Relaxed point defects in NaCs2As (P63/mmc)

Each is one defect in a periodic cell, named by the atoms that it adds and removes. Nearby atoms may have rearranged, and its site needn't be the most stable one. Unless it was free, the lattice is the bulk crystal's, which may come from another functional.

As in place of one Na atom (As13Cs24Na11, charge +1, atomic moments summing to 0.4 μB), relaxed in r2SCAN+rVV10:
48
Lattice="5.4354 -9.4144 0 5.4354 0 12.1957 -13.5885 -4.7072 0" pbc="T T T"
Cs -2.649 -7.807 0.935
Cs 2.61 -7.753 0.899
Cs -8.011 -8.112 1.128
Cs -5.34 -3.046 1.072
Cs -5.68 -12.884 1.205
Cs 0.121 -2.701 1.194
As -2.65 -11.032 3.033
Na -0.087 -9.206 2.964
As -10.497 -6.54 3.033
As -5.33 -6.299 3.044
As -0.052 -6.107 2.951
Na -2.664 -4.884 2.997
Na -7.997 -4.809 3.05
Na 2.607 -4.768 3.005
As 2.794 -10.465 3.102
Na -5.02 -9.348 3.056
As 5.084 -6.699 3.105
As 4.876 -9.135 3.526
Cs -5.54 -12.84 4.925
Cs 0.087 -2.894 4.925
Cs -5.28 -3.043 5.014
Cs -8.015 -8.097 5.074
Cs -2.582 -7.809 5.074
Cs 2.306 -7.618 5.269
Cs -2.792 -11.037 7.052
Cs -5.406 -6.258 7.091
Cs 5.382 -6.524 7.204
Cs 2.721 -1.648 7.246
Cs 2.886 -10.814 7.262
Cs -0.121 -6.005 7.367
As -0.006 -12.546 8.996
Na -5.444 -9.443 8.982
Na -8.104 -4.738 9.009
As 5.459 -3.138 9.021
Na -0.015 -9.372 9.051
As -2.713 -7.856 9.064
As 8.155 -7.877 9.091
Na -2.783 -4.601 9.149
Na 2.715 -4.71 9.205
As 2.667 -7.788 9.255
As -0.017 -3.059 9.35
Na 5.427 -9.382 9.384
Cs -2.692 -11.047 10.919
Cs -5.324 -6.382 10.949
Cs 2.833 -1.536 11.041
Cs 5.456 -6.036 11.093
Cs 2.518 -11.039 11.191
Cs -0.083 -6.268 11.159

As in place of one Na atom (As13Cs24Na11, charge -1, atomic moments summing to 0.4 μB), relaxed in r2SCAN+rVV10:
48
Lattice="5.4354 -9.4144 0 5.4354 0 12.1957 -13.5885 -4.7072 0" pbc="T T T"
Cs -8.146 -7.67 1.027
Cs -5.627 -12.45 1.134
Cs -2.72 -7.85 1.065
Cs -5.549 -3.153 1.085
Cs -0.152 -3.048 1.13
Cs 3.339 -8.261 1.233
As -2.803 -10.941 3.028
As -8.135 -10.589 2.97
Na -5.453 -9.259 2.98
As 0.036 -6.332 3.03
As -5.471 -6.23 3.047
Na 2.659 -4.861 3.029
Na -2.821 -4.778 3.027
Na 0.079 -9.349 3.063
As -10.737 -6.342 3.068
Na -8.225 -4.587 3.079
As -3.004 -1.808 3.081
As 0.746 -0.434 3.224
Cs 3.426 -8.206 4.837
Cs -5.585 -12.282 5.015
Cs -2.73 -7.831 4.998
Cs -5.581 -3.16 5.01
Cs -0.198 -3.216 5.011
Cs -8.127 -7.775 5.075
Cs 0.227 -6.398 7.004
Cs 2.578 -1.472 6.972
Cs -2.763 -10.982 7.172
Cs 2.59 -11.004 7.216
Cs -5.466 -6.223 7.223
Cs 5.367 -6.181 7.355
Na -2.681 -4.756 9.05
As -0.038 -3.161 9.04
Na 5.368 -9.407 9.111
Na -5.465 -9.346 9.144
As -2.733 -7.815 9.075
As 8.133 -7.83 9.129
As -0.069 -12.535 9.17
Na -0.041 -9.394 9.158
As 2.735 -7.865 9.239
Na -8.238 -4.705 9.15
Na 2.727 -4.683 9.194
As 5.398 -3.105 9.201
Cs -0.009 -6.237 11.03
Cs 2.577 -1.602 10.985
Cs 2.647 -11.056 11.124
Cs -2.78 -10.858 11.067
Cs -5.522 -6.199 11.177
Cs 5.629 -6.323 11.329

Cs in place of one As atom (As11Cs25Na12, charge +2), relaxed in r2SCAN+rVV10:
48
Lattice="5.4354 -9.4144 0 5.4354 0 12.1957 -13.5885 -4.7072 0" pbc="T T T"
Cs -5.131 -12.74 0.871
Cs -8.176 -7.498 0.85
Cs -0.185 -3.208 0.937
Cs 2.401 -8.075 0.951
Cs -2.552 -7.759 0.963
Cs -5.357 -3.1 1.003
As -2.668 -10.987 3.012
Cs -8.111 -10.942 2.99
Na -4.898 -9.108 2.961
As -0.013 -6.286 3.016
As -10.845 -6.242 3.04
As -5.408 -6.236 2.98
Na -2.766 -4.703 2.997
Na -8.005 -4.627 2.991
Na -0.098 -9.484 3.051
Na 2.21 -4.39 3.067
As -2.766 -1.576 3.055
Na -0.005 -0.586 3.1
Cs -2.622 -7.755 5.038
Cs -5.386 -3.173 5.005
Cs -5.084 -12.684 5.17
Cs 2.387 -8.03 5.168
Cs -8.072 -7.465 5.16
Cs -0.245 -3.29 5.178
Cs 2.525 -1.692 7.127
Cs -2.542 -10.856 7.189
Cs 5.394 -6.311 7.21
Cs 2.657 -11.039 7.336
Cs -5.259 -6.222 7.261
Cs -0.048 -6.284 7.374
Na -5.41 -9.422 8.994
As 8.158 -7.861 8.987
Na -8.19 -4.718 8.96
As 5.405 -3.159 8.976
Na 5.431 -9.409 9.072
As 2.742 -7.842 9.144
Na 2.732 -4.729 9.071
As 0 -12.57 9.207
As -2.711 -7.842 9.234
As -0.018 -3.154 9.171
Na 0.018 -9.41 9.301
Na -2.721 -4.714 9.33
Cs -2.808 -11.071 10.938
Cs 5.511 -6.21 10.93
Cs 2.749 -1.581 10.877
Cs -5.655 -6.379 10.991
Cs 2.822 -10.89 11.088
Cs 0.137 -6.239 11.113

Cs in place of one As atom (As11Cs25Na12, charge +4), relaxed in r2SCAN+rVV10:
48
Lattice="5.4354 -9.4144 0 5.4354 0 12.1957 -13.5885 -4.7072 0" pbc="T T T"
Cs -5.209 -12.696 0.835
Cs -8.179 -7.548 0.831
Cs -0.279 -3.281 0.819
Cs 2.386 -8.099 0.925
Cs -2.448 -7.691 0.919
Cs -5.329 -3.062 0.967
Na -4.8 -9.034 2.892
Na -8.006 -4.608 2.931
Cs -8.198 -11.016 3.029
As -2.68 -10.977 2.981
Na -0.09 -9.48 3.049
As 0.085 -6.3 3.042
As -10.771 -6.199 3.02
As -5.387 -6.215 2.96
Na -2.741 -4.7 2.995
Na 2.086 -4.25 3.1
As -2.739 -1.552 3.059
Na 0.047 -0.799 3.107
Cs -5.412 -3.15 4.992
Cs -2.593 -7.738 5.052
Cs -5.065 -12.639 5.187
Cs 2.385 -8.061 5.246
Cs -8.028 -7.428 5.176
Cs -0.363 -3.354 5.319
Cs 5.369 -6.298 7.099
Cs 2.504 -1.707 7.081
Cs -2.494 -10.825 7.229
Cs -5.204 -6.176 7.3
Cs 2.574 -11.051 7.429
Cs -0.048 -6.338 7.471
Na -5.401 -9.403 8.924
As 8.169 -7.841 8.914
Na -8.183 -4.726 8.905
As 5.406 -3.177 8.899
Na 5.415 -9.426 9.02
As 2.788 -7.831 9.141
Na 2.734 -4.726 9.08
As -0.035 -3.161 9.188
As -0.035 -12.569 9.3
As -2.713 -7.87 9.312
Na -0.005 -9.422 9.422
Na -2.712 -4.719 9.401
Cs 5.585 -6.23 10.833
Cs 2.742 -1.542 10.784
Cs -2.91 -11.119 11.008
Cs -5.687 -6.412 11.01
Cs 2.828 -10.869 11.119
Cs 0.165 -6.233 11.132

Cs in place of one As atom (As11Cs25Na12, charge +3, atomic moments summing to 0.2 μB), relaxed in r2SCAN+rVV10:
48
Lattice="5.4354 -9.4144 0 5.4354 0 12.1957 -13.5885 -4.7072 0" pbc="T T T"
Cs -5.204 -12.7 0.844
Cs -8.168 -7.549 0.839
Cs -2.475 -7.712 0.93
Cs -0.248 -3.248 0.885
Cs 2.388 -8.094 0.951
Cs -5.324 -3.067 0.981
Na -4.857 -9.075 2.872
As -5.388 -6.22 2.944
Na -8.022 -4.613 2.915
Cs -8.217 -11.007 3.03
As -2.67 -10.972 2.972
As -10.793 -6.219 3.019
Na -2.746 -4.709 2.999
Na -0.084 -9.468 3.075
As 0.048 -6.295 3.052
Na 2.144 -4.305 3.094
As -2.745 -1.562 3.084
Na 0.037 -0.712 3.134
Cs -2.63 -7.756 5.027
Cs -5.417 -3.169 4.973
Cs -5.073 -12.641 5.157
Cs 2.406 -8.038 5.234
Cs -8.02 -7.447 5.154
Cs -0.314 -3.335 5.282
Cs 2.53 -1.695 7.085
Cs -2.511 -10.842 7.215
Cs 5.384 -6.296 7.16
Cs -5.22 -6.177 7.299
Cs 2.588 -11.05 7.396
Cs -0.06 -6.334 7.435
Na -5.404 -9.412 8.935
As 8.162 -7.858 8.93
Na -8.172 -4.72 8.942
As 5.416 -3.159 8.932
Na 5.414 -9.427 9.036
As 2.764 -7.836 9.15
Na 2.73 -4.725 9.064
As -0.021 -3.158 9.172
As -0.023 -12.573 9.272
As -2.719 -7.862 9.279
Na -0.009 -9.424 9.396
Na -2.705 -4.718 9.389
Cs 2.75 -1.547 10.801
Cs 5.576 -6.217 10.868
Cs -2.883 -11.095 10.967
Cs -5.671 -6.403 11.019
Cs 2.825 -10.88 11.114
Cs 0.154 -6.229 11.128

Cs in place of one As atom (As11Cs25Na12, charge +1, atomic moments summing to 0.1 μB), relaxed in r2SCAN+rVV10:
48
Lattice="5.4354 -9.4144 0 5.4354 0 12.1957 -13.5885 -4.7072 0" pbc="T T T"
Cs -8.163 -7.454 0.716
Cs -2.573 -7.789 0.938
Cs -5.266 -12.721 0.954
Cs 2.523 -8.039 1.025
Cs -0.155 -3.202 0.995
Cs -5.373 -3.12 1.012
Na -4.87 -9.155 2.937
As -2.632 -11.027 3.006
Cs -8.1 -10.289 3.017
As -10.806 -6.379 3.036
As -5.442 -6.283 2.981
As -0.067 -6.34 3.036
Na -2.785 -4.753 3.002
Na -8.044 -4.664 2.988
Na 2.201 -4.51 3.046
Na -0.063 -9.491 3.052
As -2.754 -1.64 3.062
Na 0.034 -0.468 3.089
Cs -5.416 -3.181 4.998
Cs -5.185 -12.665 5.083
Cs 2.522 -8.009 5.092
Cs -2.668 -7.821 5.052
Cs -0.183 -3.257 5.126
Cs -8.084 -7.419 5.285
Cs 5.421 -6.32 7.148
Cs 2.547 -1.675 7.128
Cs -2.608 -10.912 7.209
Cs -5.274 -6.244 7.24
Cs 2.665 -11.037 7.294
Cs -0.02 -6.31 7.299
Na -5.421 -9.435 8.99
As 8.165 -7.879 9.009
Na -8.178 -4.727 9.01
Na 2.726 -4.734 9.044
As 5.404 -3.156 8.998
Na 5.426 -9.405 9.091
As 2.744 -7.848 9.119
As -0.009 -12.583 9.22
As -2.714 -7.839 9.202
As -0.022 -3.157 9.159
Na -0.001 -9.423 9.327
Na -2.718 -4.71 9.282
Cs 2.741 -1.597 10.935
Cs -2.796 -11.061 11.031
Cs -5.632 -6.396 11.015
Cs 5.521 -6.227 10.959
Cs 2.761 -10.938 11.109
Cs 0.146 -6.258 11.086

Cs in place of one As atom (As11Cs25Na12, charge -1, atomic moments summing to 0.1 μB), relaxed in r2SCAN+rVV10:
48
Lattice="5.4354 -9.4144 0 5.4354 0 12.1957 -13.5885 -4.7072 0" pbc="T T T"
Cs -8.066 -7.44 0.716
Cs -5.242 -12.674 0.982
Cs 2.566 -8.054 1.027
Cs -2.647 -7.866 0.998
Cs -5.424 -3.18 1.045
Cs -0.122 -3.119 1.038
Na -4.959 -9.212 2.982
As -10.738 -6.393 3.007
As -5.423 -6.282 3.04
As -0.095 -6.328 2.988
Na -8.071 -4.757 3.011
Na -2.76 -4.754 3.028
As -2.612 -11.04 3.074
Cs -8.269 -10.245 3.06
Na 5.496 -9.717 3.072
Na -0.047 -9.511 3.057
As -2.812 -1.678 3.058
Na 2.165 -4.5 3.173
Cs -2.653 -7.842 5.043
Cs -5.432 -3.219 5.028
Cs -5.216 -12.71 5.09
Cs 2.53 -8.009 5.122
Cs -0.15 -3.171 5.102
Cs -8.137 -7.43 5.375
Cs 2.678 -11.038 7.248
Cs -2.654 -10.946 7.201
Cs 0.041 -6.256 7.227
Cs 5.452 -6.31 7.214
Cs 2.522 -1.656 7.176
Cs -5.268 -6.282 7.269
Na 2.782 -4.735 8.927
As 0.006 -12.582 9.15
Na -5.406 -9.434 9.098
Na 5.416 -9.395 9.089
As 2.75 -7.884 9.148
As 8.169 -7.875 9.112
As -2.684 -7.826 9.15
Na -8.194 -4.735 9.109
As -0.037 -3.156 9.177
As 5.417 -3.137 9.155
Na -0.007 -9.42 9.304
Na -2.704 -4.718 9.274
Cs 0.202 -6.27 11.038
Cs 2.704 -1.616 11.017
Cs -2.71 -11.054 11.056
Cs 2.732 -10.952 11.12
Cs -5.612 -6.314 11.099
Cs 5.487 -6.234 11.078

Na in place of one As atom (As11Cs24Na13, charge +2), relaxed in r2SCAN+rVV10:
48
Lattice="5.4354 -9.4144 0 5.4354 0 12.1957 -13.5885 -4.7072 0" pbc="T T T"
Cs -5.219 -12.674 0.939
Cs -8.151 -7.601 0.938
Cs 2.508 -7.988 0.974
Cs -2.608 -7.776 1.026
Cs -0.126 -3.208 0.983
Cs -5.395 -3.122 1.055
Na -8.145 -10.989 3.013
As -2.695 -10.976 3.041
Na -0.051 -9.46 3.043
Na -5.048 -9.18 3.016
As -10.857 -6.265 3.048
As 0.003 -6.284 3.033
As -5.42 -6.246 3.034
Na -8.061 -4.652 3.039
Na -2.742 -4.693 3.043
Na 2.347 -4.486 3.048
As -2.739 -1.565 3.04
Na 5.432 -9.86 3.064
Cs -2.634 -7.786 5.042
Cs -5.4 -3.145 5.011
Cs -5.209 -12.64 5.117
Cs 2.506 -7.971 5.11
Cs -8.109 -7.62 5.117
Cs -0.142 -3.226 5.124
Cs -2.612 -10.911 7.222
Cs 5.426 -6.3 7.196
Cs -5.323 -6.233 7.248
Cs 2.611 -1.628 7.183
Cs 2.67 -11.028 7.294
Cs -0.04 -6.28 7.316
As 5.418 -3.162 9.015
Na -5.425 -9.427 9.052
Na 5.437 -9.409 9.091
As 8.157 -7.856 9.059
As 2.74 -7.839 9.099
Na -8.178 -4.714 9.056
Na 2.725 -4.722 9.06
As -0.008 -3.147 9.15
As -0.006 -12.558 9.213
Na 0.018 -9.404 9.238
As -2.709 -7.844 9.227
Na -2.725 -4.706 9.259
Cs 2.721 -1.597 10.949
Cs -2.763 -11.02 11.004
Cs -5.58 -6.354 11.018
Cs 5.458 -6.246 10.957
Cs 2.796 -10.911 11.074
Cs 0.105 -6.248 11.078

Na in place of one As atom (As11Cs24Na13, charge -2), relaxed in r2SCAN+rVV10:
48
Lattice="5.4354 -9.4144 0 5.4354 0 12.1957 -13.5885 -4.7072 0" pbc="T T T"
Cs -5.279 -12.616 1.025
Cs 2.45 -8.011 1.009
Cs -2.707 -7.808 1.04
Cs -8.125 -7.565 1.007
Cs -5.386 -3.151 1.044
Cs -0.061 -3.144 1.07
Na -8.14 -10.97 3.048
As -2.607 -10.989 2.966
Na -0.076 -9.467 3.032
Na -5.172 -9.274 3.041
As -0.087 -6.275 3.035
Na -2.724 -4.707 3.041
Na 2.468 -4.599 2.985
As -2.759 -1.627 3.045
Na 5.412 -9.678 3.132
As -10.858 -6.282 3.107
As -5.37 -6.203 3.052
Na -8.053 -4.68 3.067
Cs -2.71 -7.83 5.025
Cs -5.412 -3.13 5.007
Cs -5.155 -12.649 5.089
Cs 2.444 -8.021 5.079
Cs -8.107 -7.674 5.09
Cs -0.036 -3.153 5.062
Cs 2.723 -11.044 7.241
Cs -2.655 -10.933 7.214
Cs -0.043 -6.252 7.236
Cs 5.475 -6.314 7.162
Cs -5.386 -6.245 7.218
Cs 2.652 -1.581 7.159
Na -5.43 -9.426 9.134
Na 5.434 -9.408 9.079
As 8.139 -7.854 9.142
As 2.715 -7.845 9.128
Na -8.155 -4.689 9.054
Na 2.736 -4.722 9.052
As 0.002 -3.154 9.138
As 5.428 -3.137 9.126
As 0.043 -12.552 9.204
Na 0.025 -9.407 9.211
As -2.706 -7.821 9.164
Na -2.725 -4.708 9.323
Cs 5.436 -6.232 11.037
Cs 2.746 -1.6 11.022
Cs -2.744 -10.992 11.078
Cs 2.76 -10.933 11.128
Cs -5.52 -6.34 11.115
Cs 0.057 -6.265 11.093

Na in place of one As atom (As11Cs24Na13, charge +1, atomic moments summing to 0.2 μB), relaxed in r2SCAN+rVV10:
48
Lattice="5.4354 -9.4144 0 5.4354 0 12.1957 -13.5885 -4.7072 0" pbc="T T T"
Cs -5.289 -12.637 0.988
Cs 2.544 -8.001 1.029
Cs -2.621 -7.777 1.026
Cs -8.117 -7.572 0.966
Cs -0.109 -3.161 1.023
Cs -5.396 -3.119 1.042
Na -5.109 -9.193 2.913
Na -8.101 -11.019 3.008
As -2.673 -10.975 3.023
Na -0.058 -9.465 3.044
As 0 -6.284 3.023
As -5.39 -6.206 3.031
Na -2.741 -4.701 3.03
Na -8.059 -4.643 3.043
Na 2.401 -4.533 3.044
As -2.761 -1.612 3.033
As -10.842 -6.3 3.064
Na 5.422 -9.797 3.157
Cs -2.677 -7.811 5.009
Cs -5.407 -3.139 4.994
Cs -5.266 -12.603 5.065
Cs 2.489 -8.016 5.104
Cs -8.074 -7.646 5.069
Cs -0.134 -3.22 5.094
Cs 2.628 -1.625 7.148
Cs -2.618 -10.926 7.204
Cs 5.407 -6.301 7.164
Cs -5.333 -6.219 7.235
Cs 2.674 -11.048 7.29
Cs -0.041 -6.28 7.281
Na -5.424 -9.422 9.047
As 8.156 -7.853 9.049
As 5.423 -3.145 9.041
Na 5.435 -9.419 9.067
As 2.734 -7.846 9.129
Na -8.174 -4.708 9.068
Na 2.73 -4.72 9.076
As -0.006 -3.152 9.144
As 0 -12.559 9.226
Na 0.008 -9.408 9.247
As -2.714 -7.842 9.191
Na -2.719 -4.715 9.274
Cs 5.483 -6.24 10.992
Cs 2.723 -1.584 10.968
Cs -2.771 -10.996 11.057
Cs 2.783 -10.91 11.105
Cs -5.564 -6.359 11.051
Cs 0.106 -6.252 11.082

Na in place of one As atom (As11Cs24Na13, charge -1, atomic moments summing to 0.2 μB), relaxed in r2SCAN+rVV10:
48
Lattice="5.4354 -9.4144 0 5.4354 0 12.1957 -13.5885 -4.7072 0" pbc="T T T"
Cs -5.268 -12.658 0.994
Cs 2.522 -7.978 1.007
Cs -8.146 -7.609 0.982
Cs -2.694 -7.808 1.069
Cs -5.377 -3.133 1.064
Cs -0.056 -3.136 1.053
Na 2.448 -4.574 2.917
Na -8.136 -10.966 2.969
As -2.608 -10.989 3.021
Na 5.422 -9.703 3.03
Na -0.053 -9.463 3.048
Na -5.174 -9.269 2.999
As -5.383 -6.194 3.043
Na -8.067 -4.671 3.047
As -0.083 -6.289 3.091
Na -2.725 -4.709 3.061
As -2.759 -1.63 3.096
As -10.851 -6.277 3.164
Cs -2.734 -7.851 5.026
Cs -0.046 -3.177 5.048
Cs -5.418 -3.144 5.035
Cs -5.211 -12.607 5.086
Cs 2.468 -7.998 5.094
Cs -8.087 -7.652 5.094
Cs 2.72 -11.052 7.227
Cs -2.649 -10.927 7.237
Cs -5.37 -6.254 7.224
Cs -0.059 -6.254 7.218
Cs 5.461 -6.279 7.194
Cs 2.654 -1.602 7.162
Na -5.422 -9.43 9.15
Na 5.434 -9.4 9.092
As 8.141 -7.869 9.078
As 2.715 -7.847 9.12
Na -8.162 -4.69 9.15
Na 2.728 -4.72 9.07
As 5.418 -3.138 9.084
As 0.032 -12.557 9.165
Na 0.016 -9.412 9.248
As -2.704 -7.816 9.157
As 0.002 -3.145 9.158
Na -2.733 -4.707 9.258
Cs 2.759 -1.576 11.038
Cs -2.742 -10.998 11.095
Cs 2.75 -10.934 11.133
Cs -5.539 -6.35 11.092
Cs 0.058 -6.286 11.107
Cs 5.466 -6.232 11.06

One interstitial Cs atom (As24Cs49Na24, charge +1), relaxed in r2SCAN+rVV10:
97
Lattice="10.8708 0 -12.1957 -5.4354 9.4144 -12.1957 5.4354 9.4144 12.1957" pbc="T T T"
Na 5.433 9.413 -21.068
Cs 2.752 7.859 -17.21
Cs 8.128 7.867 -17.209
Cs 5.432 12.514 -17.21
Na 8.126 4.72 -15.273
As 5.439 6.268 -15.264
Na 0.031 9.432 -15.258
As 2.722 10.987 -15.262
As 8.163 10.986 -15.267
Na 8.163 14.089 -15.27
Na 5.447 9.411 -15.233
Cs 2.727 7.837 -13.303
Cs 8.16 7.851 -13.303
Cs 5.43 12.549 -13.306
Cs 0.061 6.239 -11.069
Cs 5.425 6.271 -11.083
Cs 10.869 6.341 -11.061
Cs 2.723 11.001 -11.084
Cs 8.162 10.978 -11.084
Cs 5.375 15.66 -11.071
Cs 7.926 1.703 -11.046
Cs -2.493 11.126 -11.045
Cs 10.874 15.427 -11.049
As 10.867 3.082 -9.251
As -2.766 7.879 -9.266
As 8.205 17.284 -9.269
As 2.715 7.849 -9.155
Na 5.432 9.412 -9.173
As 5.438 12.553 -9.154
Na 8.128 14.099 -9.152
As 5.388 3.157 -9.07
Na 2.712 4.716 -9.083
Na 8.133 4.735 -9.127
As 8.149 7.844 -9.149
Na 0.028 9.408 -9.143
Na 10.859 9.401 -9.087
As 10.875 12.5 -9.073
As 0.043 12.585 -9.069
Na 2.727 14.121 -9.084
Cs 8.11 1.58 -7.185
Cs 10.843 6.23 -7.188
Cs -0.032 6.326 -7.191
Cs 5.422 6.296 -7.174
Cs -2.678 11.005 -7.187
Cs 2.74 10.978 -7.179
Cs 8.138 10.967 -7.18
Cs 10.876 15.649 -7.19
Cs 5.494 15.7 -7.193
Cs 5.378 3.13 -5.002
Cs 0 3.182 -5.009
Cs 13.553 7.823 -5.01
Cs 2.735 7.861 -5.019
Cs 8.132 7.85 -5.017
Cs 5.451 12.533 -5.024
Cs 10.9 12.506 -5.008
Cs 0.029 12.601 -5.008
Cs 2.762 17.247 -5.009
Na 8.149 4.707 -3.113
As 10.833 6.245 -3.127
As -0.003 6.332 -3.126
Na 0.014 9.429 -3.114
Na 2.74 14.092 -3.065
Na 8.162 14.11 -3.11
As 5.486 15.67 -3.126
Na 2.743 4.73 -3.044
As 5.435 6.275 -3.042
Na 5.442 9.415 -3.024
Na 10.842 9.422 -3.05
As 2.725 10.984 -3.047
As 8.158 10.98 -3.044
As 2.668 1.545 -2.925
As 13.637 10.95 -2.938
As 0.008 15.749 -2.942
Cs -0.007 3.403 -1.15
Cs 13.366 7.709 -1.153
Cs 5.501 3.169 -1.125
Cs 8.15 7.829 -1.111
Cs 2.71 7.851 -1.112
Cs 0.004 12.485 -1.134
Cs 5.448 12.556 -1.114
Cs 10.815 12.59 -1.129
Cs 2.948 17.126 -1.149
Cs 0.002 0 -0.001
Cs 5.442 6.28 1.109
Cs 2.714 10.976 1.107
Cs 8.146 10.993 1.105
Na 5.43 9.419 3.033
Na 2.713 4.741 3.079
As 2.712 7.845 3.071
As 8.152 7.84 3.063
Na 10.842 9.395 3.059
As 5.436 12.561 3.066
Na 2.746 14.109 3.066
Cs 5.443 6.317 5.014
Cs 2.744 10.965 5.013
Cs 8.121 10.968 5.013
Na 5.439 9.417 8.872

One Na vacancy (As24Cs48Na23, charge -1), relaxed in r2SCAN+rVV10:
95
Lattice="10.8708 0 -12.1957 -5.4354 9.4144 -12.1957 5.4354 9.4144 12.1957" pbc="T T T"
Cs 2.651 7.784 -17.223
Cs 8.233 7.821 -17.227
Cs 5.409 12.642 -17.225
Na 8.169 4.717 -15.265
Na 0 9.408 -15.276
Na 5.437 9.415 -15.299
As 2.719 10.964 -15.251
As 8.133 10.993 -15.25
Na 8.141 14.128 -15.269
As 5.454 6.289 -15.247
Cs 2.742 7.839 -13.308
Cs 8.143 7.872 -13.308
Cs 5.416 12.529 -13.306
Cs 0.11 6.217 -11.109
Cs 5.478 6.278 -11.11
Cs 10.872 6.4 -11.118
Cs 2.677 10.953 -11.112
Cs 8.148 11.027 -11.112
Cs 5.333 15.63 -11.118
Cs 8.414 1.43 -11.009
Cs -2.969 10.83 -11.011
Cs 10.861 15.98 -11.01
As 5.511 3.103 -9.16
As 10.869 3.386 -9.169
Na 2.783 4.691 -9.164
Na 8.18 4.731 -9.162
As -2.51 7.72 -9.166
As 2.777 7.829 -9.153
As 8.147 7.913 -9.16
Na -0.012 9.379 -9.155
Na 5.432 9.431 -9.161
Na 10.881 9.482 -9.168
As -0.077 12.511 -9.164
As 5.382 12.513 -9.161
As 10.873 12.631 -9.162
Na 2.659 14.088 -9.177
Na 8.116 14.132 -9.158
As 7.939 17.133 -9.164
Cs 8.408 1.413 -7.322
Cs -2.98 10.847 -7.321
Cs 10.878 15.981 -7.322
Cs 0.1 6.21 -7.211
Cs 5.474 6.279 -7.206
Cs 10.882 6.393 -7.217
Cs 2.684 10.972 -7.207
Cs 8.158 11.018 -7.203
Cs 5.326 15.634 -7.214
Cs 5.529 3.08 -5.069
Cs -0.1 12.502 -5.071
Cs 10.871 12.663 -5.063
Cs 0.022 3.112 -5.013
Cs 8.158 7.849 -5.018
Cs 2.721 7.852 -5.023
Cs 13.593 7.878 -5.014
Cs 5.432 12.548 -5.013
Cs 2.687 17.255 -5.014
As 2.718 1.551 -3.077
Na 2.76 4.695 -3.116
As 0.023 6.292 -3.067
As 5.438 6.265 -3.071
As 10.849 6.29 -3.061
Na 5.438 9.416 -3.079
Na 10.875 9.463 -3.102
As 2.704 10.992 -3.067
As 8.171 10.994 -3.064
As 13.608 10.995 -3.072
Na 2.679 14.1 -3.106
As -0.018 15.701 -3.074
As 5.436 15.666 -3.065
Na 8.123 4.685 -3.018
Na -0.004 9.455 -3.021
Na 8.193 14.099 -3.021
Cs 5.338 3.078 -1.06
Cs 0.019 3.229 -1.106
Cs 13.499 7.812 -1.1
Cs 2.728 7.858 -1.116
Cs 8.143 7.855 -1.116
Cs 5.438 12.543 -1.112
Cs 10.974 12.509 -1.062
Cs -0.005 12.66 -1.057
Cs 2.789 17.197 -1.102
Cs 5.406 6.262 1.076
Cs 2.728 11.022 1.079
Cs 8.19 10.974 1.076
Na 2.697 4.72 3.021
As 8.093 7.826 3.029
As 2.731 7.909 3.028
Na 5.441 9.413 3.021
Na 10.87 9.376 3.032
As 5.486 12.515 3.03
Na 2.742 14.132 3.032
Cs 5.397 6.262 4.984
Cs 2.738 11.023 4.985
Cs 8.189 10.965 4.981
Na 5.433 9.402 9.185

One Cs vacancy (As24Cs47Na24, charge -1), relaxed in r2SCAN+rVV10:
95
Lattice="10.8708 0 -12.1957 -5.4354 9.4144 -12.1957 5.4354 9.4144 12.1957" pbc="T T T"
Na 5.439 9.41 -21.438
Cs 2.682 7.867 -17.226
Cs 8.191 7.877 -17.236
Na 5.443 9.65 -15.482
Na 7.964 14.009 -15.448
Na 8.16 4.712 -15.293
As 5.432 6.288 -15.33
Na -0.027 9.396 -15.232
As 2.649 10.947 -15.227
As 8.214 10.945 -15.215
Cs 5.419 12.55 -13.507
Cs 8.086 7.834 -13.349
Cs 2.776 7.856 -13.34
Cs 8.097 1.524 -11.11
Cs 0.01 6.317 -11.105
Cs 5.419 6.297 -11.053
Cs 10.855 6.357 -11.095
Cs -2.641 10.961 -11.099
Cs 2.717 10.995 -11.102
Cs 8.113 10.979 -11.113
Cs 5.432 15.672 -11.111
Cs 10.871 15.666 -11.066
As 10.875 3.138 -9.441
Na 8.152 4.706 -9.24
As 5.454 3.147 -9.107
Na 2.716 4.703 -9.12
As -2.731 7.848 -9.104
As 8.14 7.825 -9.084
As 2.7 7.853 -9.114
Na 5.423 9.409 -9.088
As 10.856 12.532 -9.118
As -0.018 12.57 -9.088
As 5.421 12.551 -9.107
Na 2.71 14.12 -9.095
Na 8.148 14.116 -9.111
As 8.177 17.262 -9.105
Na 10.827 9.333 -9.017
Na -0.082 9.438 -9.021
Cs -0.003 6.256 -7.188
Cs 2.707 10.988 -7.183
Cs 8.134 10.99 -7.184
Cs 5.437 15.687 -7.192
Cs 10.872 15.701 -7.157
Cs 5.441 6.258 -7.145
Cs 8.485 1.756 -7.02
Cs 10.878 5.892 -7.009
Cs -3.039 11.175 -7.017
Cs -0.004 3.127 -4.993
Cs 5.441 3.084 -5.042
Cs 2.714 7.857 -5.027
Cs 8.197 7.863 -5.036
Cs 13.544 7.854 -5.021
Cs -0.01 12.513 -5.015
Cs 10.863 12.546 -5.029
Cs 5.423 12.555 -4.991
Cs 2.718 17.251 -5.016
Na 8.334 4.602 -3.265
As 2.713 1.555 -3.078
Na 2.721 4.699 -3.101
As 0.012 6.279 -3.08
As 5.449 6.271 -3.131
Na 5.443 9.415 -3.087
As 8.149 10.997 -3.051
As 13.576 10.992 -3.075
Na 2.7 14.111 -3.072
Na 8.147 14.126 -3.085
As -0.016 15.681 -3.104
As 10.872 6.349 -3.019
Na 0.027 9.402 -3.029
Na 10.867 9.446 -3.03
As 2.726 10.976 -3.041
As 5.419 15.679 -3.041
Cs 5.463 3.191 -1.153
Cs 0.005 3.143 -1.084
Cs 2.749 7.81 -1.119
Cs 8.13 7.794 -1.147
Cs 13.612 7.793 -1.131
Cs 5.432 12.539 -1.069
Cs -0.039 12.583 -1.123
Cs 10.872 12.596 -1.12
Cs 2.683 17.252 -1.114
Cs 5.463 6.28 1.135
Cs 8.198 10.946 1.095
Cs 2.663 10.954 1.095
Na 2.724 4.71 2.953
As 5.432 12.541 3.04
As 2.715 7.821 3.091
As 8.164 7.845 3.08
Na 5.429 9.407 3.072
Na 2.717 14.116 3.072
Na 10.964 9.449 3.164
Cs 5.415 6.273 5.048
Cs 2.716 10.974 5.003
Cs 8.147 10.978 5.001
Na 5.418 9.418 9.107
